Relaxed point defects in InAsS3 (Cmc21)

Each is one defect in a periodic cell, named by the atoms that it adds and removes. Nearby atoms may have rearranged, and its site needn't be the most stable one. Unless it was free, the lattice is the bulk crystal's, which may come from another functional.

One interstitial Li atom (As10In10LiS30, atomic moments summing to 0.6 μB), loosely relaxed in r2SCAN+rVV10:
51
Lattice="7.3838 0 -6.3135 5.5379 9.3565 0 5.5379 -9.3565 6.3135" pbc="T T T"
S 9.171 4.575 -5.278
S 11.036 7.749 -4.347
S 10.801 1.317 -4.208
S 9.206 -1.968 -4.128
S 7.33 1.413 -4.096
In 9.193 6.276 -3.167
As 9.067 2.694 -3.103
In 12.729 6.21 -3.137
As 5.445 2.705 -3.045
As 13.237 2.708 -3.021
S 14.627 4.439 -2.2
S 11.005 4.596 -2.206
S 7.362 4.68 -2.129
S 3.769 -1.578 -1.081
S 9.209 1.543 -1.078
S 7.347 -1.57 -1.013
S 11.089 -1.605 -1.049
S 14.714 -1.52 -1.038
S 16.66 1.542 -1.045
S 5.473 1.59 -1.033
S 12.998 1.554 -1.043
As 5.422 -2.729 -0.059
As 16.636 -2.664 -0.086
Li 7.312 6.273 -0.113
As 9.144 -2.796 -0.041
As 12.893 -2.749 -0.003
In 11.075 3.029 -0.032
In 9.271 -6.386 0.125
In 12.9 -6.329 0.087
In 7.381 2.975 0.056
In 3.672 3.145 0.053
As 2.087 -0.098 0.911
S 7.395 -4.758 0.968
S 11.059 -4.753 0.987
S 9.227 4.548 0.97
S 5.564 4.575 0.989
S 9.181 -1.672 1.931
S 5.476 -1.622 2.001
S 12.871 -1.629 2.016
S 9.232 -7.918 2.25
S 11.102 1.424 2.161
S 7.491 1.391 2.267
As 7.379 -6.596 3.107
In 3.784 -3.212 3.128
In 7.342 -3.063 3.113
In 11.05 -3.088 3.178
As 9.34 2.603 3.201
S 5.566 -4.741 4.143
S 9.189 -4.734 4.091
S 7.376 -7.674 5.156
S 10.938 -1.548 5.231
